Relaxed surfaces of Y2SeS2 (Pnma)

Miller indices refer to the conventional cell with roughly a = 10.8 Å, b = 3.9 Å, c = 10.6 Å. A slab's termination, or an adsorbate's site, needn't be the most stable one. Unless it was free, the lattice is the bulk crystal's, which may come from another functional.

A (100) slab (8 S, 4 Se and 8 Y atoms), relaxed in r2SCAN with the first 6 atoms held:
20
Lattice="3.9427 0 0 0 10.7123 0 0 0 25.5659" pbc="T T F"
S 2.957 0.594 11.355
Y 2.957 5.258 12.225
S 0.986 3.29 12.54
S 2.957 8.646 13.025
Y 0.986 10.614 13.341
S 0.986 5.95 14.211
S 2.957 7.247 7.52
Y 0.986 5.73 8.225
S 0.986 10.326 8.69
Se 2.957 3.717 9.039
Y 2.957 8.957 9.784
Y 0.986 1.915 10.102
Se 0.986 6.817 10.711
Se 2.957 1.461 14.855
Y 2.957 7.271 15.464
Y 0.986 3.601 15.782
Se 0.986 9.073 16.527
S 2.957 4.97 16.876
Y 2.957 0.374 17.341
S 0.986 1.891 18.046

A (101) slab (16 S, 8 Se and 16 Y atoms), relaxed in r2SCAN:
40
Lattice="3.9427 0 0 0 15.1768 0 0 0 29.9525" pbc="T T F"
S 0.986 12.005 7.723
Se 2.957 8.463 7.956
Se 0.986 0.528 8.505
Y 2.957 13.463 8.897
S 0.986 4.143 9.232
Y 2.957 6.181 9.383
Y 0.986 9.893 9.424
Y 2.957 2.134 9.743
S 0.986 12.609 10.784
S 0.986 7.146 10.916
S 2.957 9.966 11.495
S 2.957 0.196 11.742
S 2.957 3.312 12.306
Y 2.957 12.587 12.605
Y 0.986 5.151 12.785
Y 0.986 9.033 13.323
Y 0.986 1.293 13.374
Se 2.957 6.889 13.78
Se 0.986 13.752 14.417
S 2.957 10.681 14.574
S 0.986 4.387 15.378
Se 2.957 1.315 15.535
Se 0.986 8.178 16.172
Y 2.957 6.035 16.629
Y 2.957 13.774 16.579
Y 2.957 9.917 17.167
Y 0.986 2.481 17.348
S 0.986 11.755 17.646
S 0.986 14.872 18.211
S 0.986 5.102 18.457
S 2.957 7.921 19.036
S 2.957 2.459 19.168
Y 0.986 12.934 20.21
Y 2.957 5.175 20.528
Y 0.986 8.887 20.569
S 2.957 10.924 20.721
Y 0.986 1.605 21.055
Se 2.957 14.539 21.448
Se 0.986 6.604 21.997
S 2.957 3.063 22.23

A (013) slab (32 S, 16 Se and 32 Y atoms), relaxed in r2SCAN:
80
Lattice="10.7509 0 0 0 15.9579 0 0 0 24.4178" pbc="T T F"
S 3.185 0.211 7.037
S 2.191 8.19 7.037
Se 0.367 4.638 7.793
Y 10.581 7.49 7.805
Se 5.008 12.617 7.793
Y 5.545 15.468 7.805
Y 2.025 2.318 7.9
Y 3.35 10.297 7.9
S 6.637 1.992 7.973
S 9.489 9.971 7.973
S 3.915 4.336 8.443
S 1.46 12.315 8.443
Se 10.288 1.153 8.521
Se 5.838 9.132 8.521
S 8.202 6.288 8.601
S 7.924 14.267 8.601
Y 5.524 6.349 8.889
Y 10.603 14.328 8.889
Y 8.643 3.514 9.005
Y 7.483 11.493 9.005
Y 5.218 2.447 10.173
Y 0.158 10.426 10.173
Y 2.032 5.057 10.345
Y 3.344 13.036 10.345
S 2.441 2.299 10.519
Se 0.49 7.535 10.515
S 2.934 10.278 10.519
Se 4.886 15.514 10.515
S 6.625 4.714 10.747
S 9.501 12.693 10.747
S 4.075 6.986 11.079
S 1.301 14.965 11.079
S 7.831 1.436 11.278
Se 10.214 4.175 11.324
S 8.296 9.415 11.278
Se 5.912 12.154 11.324
Y 10.633 1.35 11.378
Y 5.493 9.329 11.378
Y 8.63 6.603 11.454
Y 7.496 14.582 11.454
Y 3.255 0.03 12.964
Y 5.258 5.282 13.04
Y 2.121 8.009 12.964
Y 0.117 13.261 13.04
Se 4.839 2.457 13.094
S 2.455 5.197 13.14
Se 0.537 10.436 13.094
S 2.92 13.176 13.14
S 6.676 7.626 13.338
S 9.45 15.605 13.338
S 1.25 1.919 13.671
S 4.126 9.898 13.671
S 7.817 4.334 13.898
Se 10.261 7.077 13.903
S 8.31 12.313 13.898
Se 5.865 15.056 13.903
Y 7.407 1.575 14.073
Y 8.719 9.554 14.073
Y 10.593 4.186 14.245
Y 5.533 12.165 14.245
Y 3.268 3.118 15.412
Y 2.108 11.097 15.412
Y 0.148 0.283 15.529
Y 5.227 8.262 15.529
S 2.826 0.345 15.817
S 2.549 8.324 15.817
Se 4.913 5.48 15.897
Se 0.463 13.459 15.897
S 9.291 2.297 15.975
S 6.835 10.276 15.975
S 1.262 4.641 16.445
S 4.114 12.62 16.445
Y 7.4 4.314 16.517
Y 8.726 12.293 16.517
Se 5.743 1.994 16.625
Y 0.17 7.122 16.612
Se 10.384 9.973 16.625
Y 5.206 15.101 16.612
S 8.56 6.421 17.38
S 7.566 14.4 17.38

A (301) slab (32 S, 16 Se and 32 Y atoms), relaxed in r2SCAN with the first 32 atoms held:
80
Lattice="3.9427 0 0 0 33.8874 0 0 0 29.0038" pbc="T T F"
Se 0.986 24.825 12.026
Y 0.986 10 12.087
Y 2.957 26.881 12.274
Y 0.986 0.732 12.513
Y 0.986 17.49 12.451
S 2.957 2.699 12.839
S 0.986 20.956 12.767
Y 2.957 22.923 13.092
Y 2.957 6.165 13.154
Y 0.986 30.662 13.331
Y 2.957 13.655 13.518
Se 2.957 32.718 13.58
S 2.957 10.865 13.809
S 0.986 7.932 14.078
S 2.957 28.935 14.185
Se 2.957 18.367 14.447
Se 0.986 15.447 14.557
S 0.986 4.879 14.818
S 2.957 25.882 14.926
S 0.986 22.949 15.195
Se 0.986 1.096 15.424
Y 0.986 20.159 15.485
Y 2.957 3.152 15.673
Y 0.986 27.649 15.849
Y 0.986 10.891 15.912
S 2.957 12.858 16.237
S 0.986 31.115 16.165
Y 2.957 33.082 16.491
Y 2.957 16.324 16.553
Y 0.986 6.933 16.729
Y 2.957 23.814 16.917
Se 2.957 8.989 16.978
Se 2.957 31.897 7.686
S 2.957 5.847 8.121
S 0.986 18.354 8.09
S 0.986 2.461 8.218
Se 0.986 14.58 8.456
Y 0.986 33.717 8.766
Y 2.957 16.71 8.949
Y 0.986 7.099 9.236
S 2.957 26.27 9.238
Y 0.986 24.579 9.315
S 0.986 10.85 9.417
Se 2.957 22.405 9.503
Y 2.957 3.437 9.717
Y 2.957 12.79 9.722
Y 2.957 30.268 9.847
Y 0.986 20.278 9.922
S 2.957 0.682 10.451
S 0.986 31.757 10.803
S 2.957 18.771 10.892
Se 2.957 8.242 11.083
Se 0.986 5.154 11.213
S 0.986 28.59 11.232
S 2.957 15.721 11.537
S 0.986 12.822 11.857
S 2.957 20.992 17.147
S 0.986 18.093 17.467
S 2.957 5.224 17.772
Se 2.957 28.66 17.791
Se 0.986 25.572 17.921
S 0.986 15.043 18.112
S 2.957 2.057 18.2
S 0.986 33.132 18.553
Y 2.957 13.536 19.082
Y 0.986 3.546 19.156
Y 0.986 21.024 19.282
Y 0.986 30.377 19.286
Se 0.986 11.409 19.5
S 2.957 22.964 19.587
Y 2.957 9.235 19.689
S 0.986 7.544 19.766
Y 2.957 26.715 19.768
Y 0.986 17.104 20.055
Y 2.957 0.097 20.237
Se 2.957 19.234 20.548
S 2.957 31.353 20.786
S 2.957 15.46 20.914
S 0.986 27.967 20.883
Se 0.986 1.917 21.318
